Relaxed structures from a DFT study of these cases:
- MoCl5 adsorbed on a full inhibitor layer of diethyl disulfide (bound by Et2S2 → 2 C2H5S*; 2.7 per nm²) on bare W(110)
- MoCl5 adsorbed on a full inhibitor layer of diethyl disulfide (bound by Et2S2 → 2 C2H5S*; 2.7 per nm²), less one molecule per cell, on bare W(110)
- the reaction MoCl5 → MoCl4* + Cl* at a full inhibitor layer of diethyl disulfide (bound by Et2S2 → 2 C2H5S*; 2.7 per nm²), less one molecule per cell, on bare W(110)

They can include metastable forms and reference structures, such as a clean host or a free molecule. Learned potentials proposed many of the starting structures, and made any amorphous part.

A slab (C12Cl5H30MoS6W84, net moment 1 μB), relaxed in r2SCAN+rVV10 with the first 42 atoms held:
138
Lattice="12.9382 0 0 -5.9863 11.47 0 0 0 25" pbc="T T F"
W 3.862 0.273 6
W 11.586 0.819 6
W 6.373 1.365 6
W 1.159 1.912 6
W 8.883 2.458 6
W 3.669 3.004 6
W -1.545 3.55 6
W 6.179 4.096 6
W 0.965 4.643 6
W 8.69 5.189 6
W 3.476 5.735 6
W -1.738 6.281 6
W 5.986 6.827 6
W 0.772 7.374 6
W 8.497 7.92 6
W 3.283 8.466 6
W -1.931 9.012 6
W 5.793 9.558 6
W 0.579 10.104 6
W -4.635 10.651 6
W 3.09 11.197 6
W 0 0 8.235
W 7.724 0.546 8.235
W 2.51 1.092 8.235
W 10.235 1.639 8.235
W 5.021 2.185 8.235
W -0.193 2.731 8.235
W 7.531 3.277 8.235
W 2.317 3.823 8.235
W 10.042 4.37 8.235
W 4.828 4.916 8.235
W -0.386 5.462 8.235
W 7.338 6.008 8.235
W 2.124 6.554 8.235
W -3.09 7.101 8.235
W 4.635 7.647 8.235
W -0.579 8.193 8.235
W 7.145 8.739 8.235
W 1.931 9.285 8.235
W -3.283 9.832 8.235
W 4.441 10.378 8.235
W -0.772 10.924 8.235
W 11.597 0.826 10.449
W 1.152 1.941 10.418
W 3.668 2.989 10.439
W 8.482 7.949 10.45
W 3.276 8.444 10.436
W 3.861 0.281 10.462
W 6.371 1.358 10.503
W 8.884 2.482 10.491
W -1.546 3.565 10.504
W 6.184 4.081 10.494
W 0.961 4.641 10.477
W 8.686 5.194 10.497
W 3.481 5.724 10.461
W -1.745 6.276 10.476
W 5.992 6.84 10.459
W 0.761 7.367 10.494
W -1.922 9.03 10.509
W 5.781 9.55 10.466
W 0.584 10.082 10.471
W -4.635 10.649 10.477
W 3.09 11.183 10.463
W 2.468 1.158 12.591
W 10.221 1.566 12.627
W -0.197 2.699 12.65
W 4.828 4.927 12.571
W 7.336 5.969 12.615
W -3.096 7.138 12.615
W 1.924 9.241 12.641
W 4.467 10.389 12.578
W 6.933 11.448 12.58
W 7.807 0.603 12.655
W 5.018 2.204 12.704
W 2.297 3.821 12.651
W -0.355 5.476 12.74
W 2.17 6.603 12.659
W 4.641 7.606 12.654
W 7.132 8.75 12.748
W -3.278 9.887 12.702
W -0.713 10.884 12.746
W 7.488 3.25 12.797
W 10.131 4.414 12.846
W -0.605 8.108 12.769
S 3.596 0.053 14.357
S 1.069 10.656 14.407
S 11.152 2.743 14.455
S 1.389 5.169 14.452
Cl -3.874 8.529 14.647
Cl 8.366 4.899 14.738
S 5.858 7.921 14.71
S 6.12 2.57 14.821
Mo -2.397 6.452 15.026
H 5.631 4.917 15.191
H 4.781 10.021 15.23
Cl -0.686 8.117 15.326
H 4.334 3.834 15.739
H 2.858 7.478 15.665
H 7.165 10.459 15.733
H 11.004 0.819 15.815
C 5.414 3.998 15.754
C 5.359 9.303 15.829
H 3.916 6.104 15.941
H 8.745 1.957 15.999
H 1.386 0.84 16.103
C 10.898 1.873 16.08
C 3.395 0.039 16.199
C 1.799 5.688 16.199
C 0.969 10.904 16.244
H 2.638 2.057 16.318
C 3.003 6.587 16.282
H 6.808 0.508 16.364
Cl -1.236 4.889 16.403
H 0.889 6.172 16.544
C 6.555 9.953 16.488
H -2.833 10.478 16.468
H 3.104 10.881 16.543
H 4.379 0.301 16.588
C 2.337 1.045 16.596
H 4.689 8.847 16.561
H 0.078 10.36 16.553
C 9.556 2.204 16.687
H 11.733 2.2 16.7
H 1.916 4.746 16.739
H 2.317 9.311 16.768
H 9.499 3.262 16.942
C 2.212 10.384 16.922
H 7.179 9.213 16.994
Cl -3.54 6.902 17.146
C 5.958 4.08 17.167
H 7.034 4.253 17.174
H 6.232 10.696 17.223
H 3.143 6.896 17.323
H 9.424 1.626 17.606
H 2.186 1.004 17.677
H 5.75 3.16 17.719
H 5.486 4.909 17.7
H 2.145 10.573 17.997

A slab (C12Cl5H30MoS6W84, net moment 0.9 μB), relaxed in r2SCAN+rVV10 with the first 42 atoms held:
138
Lattice="12.9382 0 0 -5.9863 11.47 0 0 0 25" pbc="T T F"
W 3.862 0.273 6
W 11.586 0.819 6
W 6.373 1.365 6
W 1.159 1.912 6
W 8.883 2.458 6
W 3.669 3.004 6
W -1.545 3.55 6
W 6.179 4.096 6
W 0.965 4.643 6
W 8.69 5.189 6
W 3.476 5.735 6
W -1.738 6.281 6
W 5.986 6.827 6
W 0.772 7.374 6
W 8.497 7.92 6
W 3.283 8.466 6
W -1.931 9.012 6
W 5.793 9.558 6
W 0.579 10.104 6
W -4.635 10.651 6
W 3.09 11.197 6
W 0 0 8.235
W 7.724 0.546 8.235
W 2.51 1.092 8.235
W 10.235 1.639 8.235
W 5.021 2.185 8.235
W -0.193 2.731 8.235
W 7.531 3.277 8.235
W 2.317 3.823 8.235
W 10.042 4.37 8.235
W 4.828 4.916 8.235
W -0.386 5.462 8.235
W 7.338 6.008 8.235
W 2.124 6.554 8.235
W -3.09 7.101 8.235
W 4.635 7.647 8.235
W -0.579 8.193 8.235
W 7.145 8.739 8.235
W 1.931 9.285 8.235
W -3.283 9.832 8.235
W 4.441 10.378 8.235
W -0.772 10.924 8.235
W 8.877 2.485 10.432
W 3.282 8.463 10.432
W -4.602 10.645 10.45
W 3.862 0.264 10.493
W 11.595 0.838 10.457
W 6.357 1.353 10.5
W 1.142 1.912 10.461
W 3.666 2.995 10.474
W -1.537 3.547 10.488
W 6.182 4.085 10.465
W 0.971 4.621 10.464
W 8.692 5.198 10.471
W 3.48 5.739 10.467
W -1.74 6.276 10.47
W 5.979 6.821 10.464
W 0.758 7.368 10.469
W 8.493 7.934 10.454
W -1.923 9.013 10.524
W 5.784 9.569 10.474
W 0.584 10.088 10.47
W 3.096 11.201 10.468
W 7.802 0.611 12.614
W 2.528 1.12 12.636
W 10.21 1.668 12.601
W 2.312 3.755 12.625
W 4.783 4.916 12.65
W 7.256 6.015 12.622
W 2.157 6.568 12.623
W 7.14 8.798 12.602
W 1.966 9.248 12.635
W 4.455 10.396 12.648
W -5.963 11.448 12.615
W 5.058 2.21 12.72
W 7.504 3.308 12.683
W 9.973 4.412 12.714
W -0.381 5.401 12.656
W -3.12 7.118 12.672
W 4.633 7.726 12.672
W -0.212 2.721 12.771
W -0.559 8.062 12.757
W -3.281 9.782 12.766
W -0.703 10.84 12.766
S 11.609 0.842 14.371
S 3.102 5.23 14.413
S 6.252 7.415 14.437
S 1.131 10.658 14.382
S -2.38 11.372 14.41
S 6.449 2.501 14.762
Cl -0.139 4.216 14.942
Mo -1.779 6.146 14.863
Cl -3.415 8.009 15.019
Cl 9.579 4.312 15.13
Cl -0.227 7.969 15.229
H 7.01 4.631 15.713
H 5.273 4.354 15.787
H 1.956 2.926 16.042
C 6.245 3.899 15.963
H 7.152 9.001 16.016
H 3.537 10.475 15.988
C 6.399 8.222 16.125
C 11.797 0.876 16.237
H 3.706 2.915 16.193
C 2.811 4.888 16.229
C 1.412 10.782 16.21
C -2.244 11.077 16.228
H 5.417 8.681 16.263
H 2.624 9.002 16.329
H -1.821 10.073 16.303
H 7.41 0.382 16.422
H -0.165 1.335 16.396
H 1.86 5.376 16.447
H 9.707 1.366 16.495
C 2.797 3.41 16.54
H -4.309 10.518 16.454
H 5.87 11.288 16.5
H 4.468 0.346 16.575
C 2.699 10.067 16.558
H 3.613 5.423 16.743
H 0.544 10.314 16.674
H 2.009 0.746 16.818
C 10.678 1.612 16.934
H 10.81 2.69 16.866
C -3.588 11.202 16.903
H 7.702 6.732 16.995
C 6.745 7.217 17.197
Cl -1.763 6.04 17.32
H 5.975 6.447 17.276
C 6.418 3.374 17.374
H 7.417 2.952 17.507
H 5.685 2.6 17.612
H 2.705 3.259 17.619
H 2.908 10.189 17.625
H 10.658 1.331 17.99
H -3.491 10.954 17.962
H 6.303 4.183 18.1
H 6.823 7.719 18.165

A slab (C12Cl5H30MoS6W84), relaxed in r2SCAN+rVV10 with the first 42 atoms held:
138
Lattice="12.9382 0 0 -5.9863 11.47 0 0 0 25" pbc="T T F"
W 3.862 0.273 6
W 11.586 0.819 6
W 6.373 1.365 6
W 1.159 1.912 6
W 8.883 2.458 6
W 3.669 3.004 6
W -1.545 3.55 6
W 6.179 4.096 6
W 0.965 4.643 6
W 8.69 5.189 6
W 3.476 5.735 6
W -1.738 6.281 6
W 5.986 6.827 6
W 0.772 7.374 6
W 8.497 7.92 6
W 3.283 8.466 6
W -1.931 9.012 6
W 5.793 9.558 6
W 0.579 10.104 6
W -4.635 10.651 6
W 3.09 11.197 6
W 0 0 8.235
W 7.724 0.546 8.235
W 2.51 1.092 8.235
W 10.235 1.639 8.235
W 5.021 2.185 8.235
W -0.193 2.731 8.235
W 7.531 3.277 8.235
W 2.317 3.823 8.235
W 10.042 4.37 8.235
W 4.828 4.916 8.235
W -0.386 5.462 8.235
W 7.338 6.008 8.235
W 2.124 6.554 8.235
W -3.09 7.101 8.235
W 4.635 7.647 8.235
W -0.579 8.193 8.235
W 7.145 8.739 8.235
W 1.931 9.285 8.235
W -3.283 9.832 8.235
W 4.441 10.378 8.235
W -0.772 10.924 8.235
W 8.879 2.488 10.427
W 3.858 0.266 10.483
W 11.595 0.835 10.462
W 6.353 1.357 10.497
W 1.137 1.904 10.454
W 3.669 2.994 10.47
W -1.535 3.54 10.488
W 6.187 4.089 10.463
W 0.982 4.622 10.453
W 8.703 5.19 10.463
W 3.489 5.737 10.465
W -1.745 6.273 10.461
W 5.981 6.824 10.454
W 0.765 7.366 10.488
W 8.488 7.933 10.453
W 3.264 8.462 10.46
W -1.929 9.025 10.5
W 5.78 9.571 10.478
W 0.593 10.089 10.485
W -4.61 10.643 10.455
W 3.092 11.189 10.477
W 7.8 0.637 12.586
W 2.523 1.113 12.632
W 10.205 1.694 12.619
W 2.292 3.731 12.607
W 4.782 4.931 12.634
W -0.369 5.356 12.606
W 7.272 6.02 12.608
W -3.126 7.124 12.645
W 7.156 8.799 12.626
W -5.97 11.443 12.624
W 5.062 2.218 12.707
W 7.51 3.319 12.686
W 9.964 4.413 12.734
W 2.171 6.543 12.728
W 4.636 7.738 12.658
W -0.638 8.091 12.673
W 1.935 9.268 12.746
W 4.435 10.39 12.662
W -0.213 2.71 12.773
W -3.272 9.788 12.776
W -0.725 10.861 12.771
S 11.554 0.795 14.373
S 3.123 5.073 14.416
S 6.291 7.31 14.384
S 1.086 10.784 14.388
S -2.386 11.416 14.412
Mo -1.472 6.294 14.725
Cl 0.922 7.697 14.685
S 6.443 2.566 14.773
Cl -0.13 4.132 14.938
Cl -3.179 8.162 14.967
Cl 9.661 4.739 15.198
H 7 4.724 15.657
H 5.269 4.425 15.809
C 6.254 3.987 15.95
H 6.8 9.636 16.056
H 3.391 10.842 16.109
C 11.655 0.997 16.232
H 1.969 2.984 16.208
C 2.779 4.966 16.247
C 6.519 7.523 16.216
C 1.242 10.745 16.229
C -2.261 11.172 16.236
H 9.589 1.648 16.27
H 2.752 9.213 16.336
H 5.132 9.157 16.349
H -0.294 1.427 16.402
H 1.815 5.457 16.391
H 7.562 7.263 16.405
H -1.823 10.178 16.351
H 7.024 0.302 16.541
H 3.709 3.02 16.474
H -4.292 10.526 16.505
H 4.434 0.464 16.568
C 6.169 8.935 16.606
H 0.455 10.077 16.579
C 2.62 10.259 16.614
H 5.656 11.445 16.607
H 1.93 0.796 16.706
H 10.751 2.909 16.658
C 2.771 3.527 16.707
H 3.562 5.566 16.717
H 5.866 6.778 16.675
C 10.535 1.851 16.782
C -3.616 11.287 16.891
Cl -1.018 6.594 17.099
C 6.49 3.5 17.366
H 7.496 3.086 17.469
H 5.773 2.728 17.656
H 6.31 9.091 17.679
H 2.757 10.357 17.694
H 10.401 1.641 17.846
H 2.606 3.485 17.787
H -3.517 11.148 17.97
H 6.398 4.329 18.075
